Relaxed surfaces of Ca3Pb2Si3O11 (P3)

Miller indices refer to the conventional cell with roughly a = 9.8 Å, c = 10.0 Å. A slab's termination, or an adsorbate's site, needn't be the most stable one. Unless it was free, the lattice is the bulk crystal's, which may come from another functional.

A (0001) slab (18 Ca, 66 O, 12 Pb and 18 Si atoms), relaxed in r2SCAN with the first 66 atoms held:
114
Lattice="9.7766 0 0 -4.8883 8.4668 0 0 0 34.4118" pbc="T T F"
Pb 7.245 0.002 12.434
Pb 1.268 2.192 12.434
Pb 6.152 6.273 12.434
O 1.327 4.515 12.502
O -1.642 5.06 12.502
O 0.315 7.358 12.502
O 4.154 1.358 12.617
O 6.524 2.918 12.617
O 3.987 4.191 12.617
Si -1.751 3.429 12.684
Si 2.794 5.236 12.684
Si -1.044 8.269 12.684
Ca 4.888 2.822 14.238
O -1.087 3.156 14.217
Ca 0 5.645 14.215
O 2.699 5.947 14.217
O -1.611 7.83 14.217
O 4.21 1.325 15.846
O 6.524 2.984 15.846
Si -1.73 3.426 15.76
O 3.931 4.158 15.846
Si 2.786 5.256 15.76
Si -1.056 8.252 15.76
O 1.309 4.554 15.932
O -1.598 5.056 15.932
O 0.29 7.323 15.932
Pb 7.174 0.025 15.976
Pb 1.323 2.242 15.976
Pb 6.168 6.2 15.976
O -0.775 2.682 16.847
O 2.953 6.455 16.847
O -2.178 7.797 16.847
Ca 4.888 2.822 17.565
Ca 0 5.645 17.613
O 6.946 0.805 17.972
O 2.112 2.049 17.972
O 5.607 5.613 17.972
O 0.671 4.02 19.226
O -1.742 5.876 19.226
O 1.071 7.038 19.226
Si 6.132 0.184 19.25
Ca -1.35 2.391 19.259
Si 1.982 3.064 19.25
Si 6.551 5.218 19.25
Ca 3.493 6.102 19.259
Ca -2.143 8.441 19.259
O 4.728 0.999 19.358
O 6.547 3.595 19.358
O 3.39 3.873 19.358
O 7.167 0.665 20.429
O 1.881 1.928 20.429
O 5.617 5.874 20.429
Ca 0 5.645 20.87
Ca 4.888 2.822 20.988
O -0.792 2.712 21.639
O 2.935 6.425 21.639
O -2.143 7.797 21.639
Pb 7.245 0.002 22.489
Pb 1.268 2.192 22.489
Pb 6.152 6.273 22.489
O 1.327 4.515 22.557
O -1.642 5.06 22.557
O 0.315 7.358 22.557
O 4.154 1.358 22.672
O 6.524 2.918 22.672
O 3.987 4.191 22.672
Ca 0 5.645 7.647
O 6.706 1.251 7.843
O 2.619 2.034 7.843
O 5.34 5.182 7.843
Ca 4.888 2.822 7.938
O 0.637 3.869 8.745
O -1.856 5.98 8.745
O 1.219 7.084 8.745
Si 6.234 0.256 9.033
Si 1.993 2.94 9.033
Si 6.438 5.27 9.033
Ca 2.693 0.014 9.397
Ca 8.418 2.325 9.397
Ca 3.554 6.128 9.397
O 4.803 0.87 9.561
O 6.622 3.724 9.561
O 3.24 3.873 9.561
O 7.424 0.396 10.174
O 1.52 1.839 10.174
O 5.721 6.231 10.174
Ca 0 5.645 10.942
Ca 4.888 2.822 11.054
O -0.786 2.767 11.567
O 2.885 6.403 11.567
O -2.1 7.764 11.567
Si -1.744 3.433 22.73
Si 2.787 5.24 22.73
Si -1.043 8.261 22.73
O -0.968 3.083 24.149
O 2.703 6.088 24.149
O -1.735 7.764 24.149
Ca 4.888 2.822 24.416
Ca 0 5.645 24.535
O 3.319 1.488 25.723
O 6.829 2.13 25.723
Si -1.57 3.009 25.703
O 4.517 4.849 25.723
Si 3.067 5.603 25.703
Si -1.498 8.322 25.703
O -1.826 4.618 25.96
O 1.801 4.577 25.96
O 0.024 7.739 25.96
O -0.414 2.349 26.609
O 3.061 6.934 26.609
O -2.647 7.651 26.609
Pb 6.635 0.17 27.082
Pb 1.718 2.636 27.082
Pb 6.312 5.661 27.082

A (0001) slab (18 Ca, 66 O, 12 Pb and 18 Si atoms), relaxed in r2SCAN with the first 66 atoms held:
114
Lattice="9.7766 0 0 -4.8883 8.4668 0 0 0 34.4785" pbc="T T F"
O 4.21 1.325 11.772
O 6.524 2.984 11.772
O 3.931 4.158 11.772
Pb 7.174 0.025 11.902
Pb 1.323 2.242 11.902
O 1.309 4.554 11.858
O -1.598 5.056 11.858
Pb 6.168 6.2 11.902
O 0.29 7.323 11.858
O -0.775 2.682 12.773
O 2.953 6.455 12.773
O -2.178 7.797 12.773
Ca 4.888 2.822 13.491
Ca 0 5.645 13.539
O 6.946 0.805 13.898
O 2.112 2.049 13.898
O 5.607 5.613 13.898
Si 6.132 0.184 15.176
Ca -1.35 2.391 15.185
Si 1.982 3.064 15.176
O 0.671 4.02 15.153
Si 6.551 5.218 15.176
O -1.742 5.876 15.153
Ca 3.493 6.102 15.185
O 1.071 7.038 15.153
Ca -2.143 8.441 15.185
O 4.728 0.999 15.284
O 6.547 3.595 15.284
O 3.39 3.873 15.284
O 7.167 0.665 16.355
O 1.881 1.928 16.355
O 5.617 5.874 16.355
Ca 0 5.645 16.796
Ca 4.888 2.822 16.914
O -0.792 2.712 17.565
O 2.935 6.425 17.565
O -2.143 7.797 17.565
Pb 7.245 0.002 18.415
Pb 1.268 2.192 18.415
Pb 6.152 6.273 18.415
O 1.327 4.515 18.483
O -1.642 5.06 18.483
O 0.315 7.358 18.483
O 4.154 1.358 18.598
O 6.524 2.918 18.598
O 3.987 4.191 18.598
Si -1.751 3.429 18.665
Si 2.794 5.236 18.665
Si -1.044 8.269 18.665
Ca 4.888 2.822 20.219
O -1.087 3.156 20.198
Ca 0 5.645 20.195
O 2.699 5.947 20.198
O -1.611 7.83 20.198
Si -1.73 3.426 21.74
Si 2.786 5.256 21.74
Si -1.056 8.252 21.74
O 4.21 1.325 21.827
O 6.524 2.984 21.827
O 3.931 4.158 21.827
O 1.309 4.554 21.913
O -1.598 5.056 21.913
O 0.29 7.323 21.913
Pb 7.174 0.025 21.957
Pb 1.323 2.242 21.957
Pb 6.168 6.2 21.957
Pb 6.638 0.168 7.347
Pb 1.714 2.634 7.347
Pb 6.312 5.665 7.347
O -0.426 2.354 7.802
O 3.063 6.921 7.802
O -2.637 7.659 7.802
O -1.832 4.619 8.473
O 1.804 4.571 8.473
O 0.028 7.744 8.473
O 3.321 1.494 8.707
O 6.822 2.129 8.707
Si -1.576 3.008 8.72
O 4.522 4.844 8.707
Si 3.071 5.598 8.72
Si -1.495 8.328 8.72
Ca 0 5.645 9.897
Ca 4.888 2.822 10.028
O -0.968 3.066 10.27
O 2.717 6.095 10.27
O -1.749 7.772 10.27
Si -1.723 3.429 11.695
Si 2.78 5.26 11.695
Si -1.057 8.245 11.695
O -0.768 2.724 22.83
O 2.913 6.44 22.83
O -2.146 7.77 22.83
Ca 4.888 2.822 23.392
Ca 0 5.645 23.511
O 7.383 0.421 24.204
O 1.562 1.862 24.204
O 5.72 6.183 24.204
O 4.782 0.875 24.869
O 6.628 3.704 24.869
O 3.255 3.888 24.869
Ca 2.685 0.023 25.013
Ca 8.414 2.313 25.013
Ca 3.566 6.13 25.013
Si 6.219 0.253 25.369
Si 1.998 2.954 25.369
Si 6.448 5.259 25.369
O 0.636 3.88 25.632
O -1.846 5.976 25.632
O 1.21 7.077 25.632
Ca 4.888 2.822 26.498
O 6.711 1.234 26.562
O 2.601 2.038 26.562
O 5.353 5.195 26.562
Ca 0 5.645 26.774

A (10-10) slab (18 Ca, 66 O, 12 Pb and 18 Si atoms), relaxed in r2SCAN with the first 57 atoms held:
114
Lattice="9.7766 0 0 0 10.0548 0 0 0 31.9214" pbc="T T F"
Si 2.786 1.544 12.047
Si 6.551 5.034 12.084
Si 2.794 8.523 12.066
O 8.178 1.717 12.246
O 8.135 8.342 12.242
O 1.309 1.717 12.748
O 1.327 8.342 12.787
O 3.931 1.631 13.144
O 3.987 8.457 13.111
O 0.671 5.011 13.282
O 3.39 5.143 13.429
O 6.547 5.143 13.708
Si 8.047 1.544 13.876
Si 8.026 8.523 13.874
O 8.689 0.001 14.146
Si 1.982 5.034 14.238
O 6.524 1.631 14.319
O 6.524 8.457 14.384
Ca 4.888 0.022 14.48
Ca 4.888 3.349 14.48
Ca 4.888 6.772 14.48
O 9.002 2.631 14.62
O 8.985 7.423 14.59
Ca 8.427 5.043 14.912
Pb 1.323 1.76 15.061
Pb 1.268 8.273 15.111
O 2.112 3.756 15.253
O 1.881 6.214 15.375
O 4.154 8.457 15.945
O 4.21 1.631 15.977
O 4.728 5.143 16.303
O 6.946 3.756 16.498
O 7.167 6.214 16.637
Si 6.132 5.034 17.118
Pb 7.174 1.76 17.277
Ca 2.745 5.043 17.328
Pb 7.245 8.273 17.3
Si 3.832 1.544 17.517
Si 3.845 8.523 17.5
O 3.277 0.001 17.939
O 2.71 2.631 17.972
O 2.745 7.423 17.972
O 5.178 1.717 18.446
O 5.203 8.342 18.411
O 5.96 5.011 18.731
O 7.841 2.631 19.314
O 7.824 7.423 19.344
Pb 1.264 8.273 19.496
Pb 1.28 1.76 19.569
Ca 8.381 5.043 19.667
O 7.587 0.001 19.822
O 3.146 5.011 19.893
O 0.729 6.214 19.895
Ca 4.888 -0.001 20.124
Ca 4.888 3.398 20.124
Ca 4.888 6.655 20.124
O 0.718 3.756 20.156
O 9.515 1.199 7.563
O 0.865 3.79 8.087
O 0.595 6.401 8.182
Pb 1.793 1.843 8.388
Pb 2.36 7.761 8.694
Si 1.396 5.12 8.817
Si 8.769 1.424 8.943
O 2.97 5.493 8.869
Ca 8.403 4.966 9.112
O 7.691 2.613 9.246
O 7.642 7.279 9.299
O 7.965 9.98 9.306
Si 8.6 8.505 9.396
O 0.26 8.471 10.022
O 0.186 1.568 10.067
O 0.794 5.029 10.354
Pb 6.22 1.817 10.939
O 2.867 2.654 10.876
O 2.936 7.427 10.888
Ca 3.551 4.932 11.096
Pb 5.922 8.289 11.223
O 8.035 5.015 11.43
O 2.711 10.047 11.388
O 5.596 6.238 11.523
Ca 0.085 3.333 11.697
O 5.64 3.755 11.654
Ca 0.062 0.035 11.762
Ca 0.038 6.644 11.807
Si 7.656 1.518 20.502
Si 7.734 8.531 20.533
Si 1.675 5.048 20.565
O 3.24 8.446 20.685
O 3.196 1.771 20.806
O 6.171 1.688 21.192
O 9.128 8.555 21.311
O 6.35 8.346 21.364
O 8.8 1.543 21.623
O 5.729 4.85 21.62
O 8.356 5.308 21.942
O 1.7 5.1 22.202
Si 3.141 8.54 22.341
Si 3.068 1.57 22.445
Ca 9.738 3.371 22.492
O 3.747 0.043 22.67
Si 6.963 4.901 22.712
Ca 0.021 6.931 22.732
O 1.632 8.504 22.848
O 1.544 1.709 22.932
O 4.026 7.319 22.877
Ca 9.744 9.961 23.006
O 4.086 2.67 23.132
Ca 3.98 5.152 23.126
O 7.394 3.456 23.357
Pb 6.113 1.679 23.46
O 6.387 5.849 23.886
Pb 6.445 8.097 23.929
O 8.582 8.305 23.995

A (11-20) slab (27 Ca, 99 O, 18 Pb and 27 Si atoms), relaxed in r2SCAN with the first 68 atoms held:
171
Lattice="10.0548 0 0 0 16.9336 0 0 0 29.3288" pbc="T T F"
Ca -0.001 2.822 11.728
Ca 3.398 2.822 11.728
Ca 6.655 2.822 11.728
Ca 0.022 14.111 11.728
Ca 3.349 14.111 11.728
Ca 6.772 14.111 11.728
O 1.717 1.144 12.017
O 8.342 1.108 12.042
O 5.011 4.447 12.398
O 3.756 11.32 12.446
O 6.214 11.06 12.456
O 5.011 1.429 12.799
O 1.717 3.912 13.036
Pb 8.273 6.275 12.996
Pb 1.76 10.733 13.007
Pb 8.273 10.661 12.991
Si 5.034 16.749 12.971
O 8.342 3.952 13.054
Pb 1.76 6.225 13.051
Si 5.034 11.715 13.39
O 5.143 13.339 13.387
O 1.631 13.95 13.363
O 8.457 14.015 13.363
O 6.214 6.539 13.609
Si 5.034 5.403 13.709
O 3.756 6.418 13.839
O 3.756 16.129 13.785
O 6.214 16.268 14.006
Pb 1.76 16.909 14.013
Pb 8.273 16.931 14.084
O 0.001 2.52 14.426
O 2.631 9.137 14.438
Si 1.544 3.211 14.514
Si 8.523 3.23 14.522
Ca 5.043 8.493 14.473
O 7.423 9.137 14.472
O 2.631 2.012 14.68
O 7.423 2.042 14.663
O 5.011 11.058 14.874
Si 1.544 13.507 14.886
Si 8.523 13.505 14.865
O 0.001 9.103 15.004
O 1.717 11.878 15.017
O 8.342 11.873 14.974
O 5.143 4.594 15.117
Ca 5.043 2.364 15.22
Ca 5.043 14.543 15.266
O 0.001 13.777 15.529
Si 1.544 8.682 15.56
Si 8.523 8.665 15.572
O 1.631 4.309 15.659
O 8.457 4.276 15.715
O 7.423 14.221 15.824
O 2.631 14.252 15.841
O 1.631 7.141 15.938
O 8.457 7.109 15.881
O 5.143 7.468 16.455
Ca 0.022 5.645 16.616
Ca 3.349 5.645 16.616
Ca 6.772 5.645 16.616
Ca -0.001 11.289 16.616
Ca 3.398 11.289 16.616
Ca 6.655 11.289 16.616
O 1.717 9.61 16.905
O 8.342 9.575 16.93
O 6.214 2.593 17.345
O 3.756 2.853 17.334
O 5.011 12.914 17.287
Pb 2.88 13.579 7.198
Pb 0.61 6.933 7.549
O 6.11 2.444 7.747
O 3.683 3.192 7.882
O 4.862 12.844 7.867
Pb 8.171 2.395 8.125
Pb 1.79 2.383 8.175
O 4.356 9.808 8.185
O 1.723 12.187 8.33
Pb 8.369 14.736 8.313
Pb 6.307 8.809 8.433
O 1.498 5.203 8.492
O 8.36 12.629 8.456
O 8.773 6.029 8.585
O 2.243 7.981 8.65
Si 5.075 3.276 8.698
O 6.315 14.981 8.931
O 5.474 4.796 9.019
Si 5.042 13.951 9.019
O 3.729 14.923 8.977
Si 3.315 9.014 9.184
Ca 5.001 0.081 9.483
O 2.641 0.696 9.583
O 7.5 0.757 9.573
O 7.225 10.499 9.655
O 9.936 10.84 9.73
Si 1.415 11.488 9.729
Si 8.456 11.609 9.707
Si 8.585 5.294 9.98
O 2.529 10.251 10.024
O 0.035 0.646 10.141
O 5.003 2.437 10.13
O 8.314 3.654 10.059
Si 1.517 4.995 10.072
O 4.515 8.389 10.197
O 1.655 3.368 10.261
Ca 4.996 11.025 10.339
O 5.104 13.225 10.487
Si 8.563 0.217 10.644
Ca 4.958 6.14 10.593
Si 1.572 0.191 10.667
O 0.038 5.362 10.804
O 8.498 15.56 10.88
O 2.641 5.714 11.009
O 7.484 6.009 10.972
O 1.557 12.5 10.995
O 8.367 12.489 11.086
O 1.612 15.627 11.203
O 5.163 15.962 11.579
Pb 1.781 2.012 17.593
Pb 8.277 1.979 17.6
O 5.016 9.899 17.671
Pb 8.321 14.742 17.744
Si 5.05 8.278 17.842
Pb 1.735 14.737 17.769
O 1.702 12.449 18.045
O 8.367 12.451 18.026
Si 5.038 3.277 18.209
O 5.14 4.889 18.227
O 1.617 5.811 18.372
O 8.448 5.875 18.397
Si 5.025 13.844 18.592
O 3.788 7.723 18.74
O 3.765 14.898 18.688
O 6.291 14.893 18.671
O 6.224 7.865 18.924
Pb 1.735 8.463 18.866
Pb 8.324 8.504 18.946
O 8.558 3.39 19.448
Ca 5.035 0.003 19.457
O 1.482 3.365 19.481
O 0.004 11.109 19.535
Si 1.556 11.78 19.547
Si 8.518 11.799 19.535
O 2.669 0.742 19.619
O 7.396 0.733 19.626
O 5.02 2.645 19.723
Si 1.534 5.003 19.734
Si 8.528 5.026 19.737
O 2.681 10.611 19.686
O 7.383 10.643 19.687
Ca 5.036 10.772 19.743
Ca 5.037 6.14 20.004
O 5.033 13.002 20.006
O 0.002 0.665 20.104
O 0.006 5.225 20.492
O 2.821 5.154 20.734
O 1.651 12.92 20.688
O 8.427 12.948 20.665
Si 1.54 0.387 20.76
Si 8.522 0.386 20.771
Ca 6.897 2.831 20.845
O 7.257 5.161 20.758
Ca 3.16 2.822 20.86
Ca 3.37 14.485 20.999
Ca 6.702 14.493 20.987
Ca 10.053 2.87 21.243
O 1.593 15.808 21.285
O 5.035 15.824 21.268
O 8.479 15.811 21.307
Ca 0.012 14.256 21.418
O 1.682 1.555 21.892
O 8.371 1.565 21.89
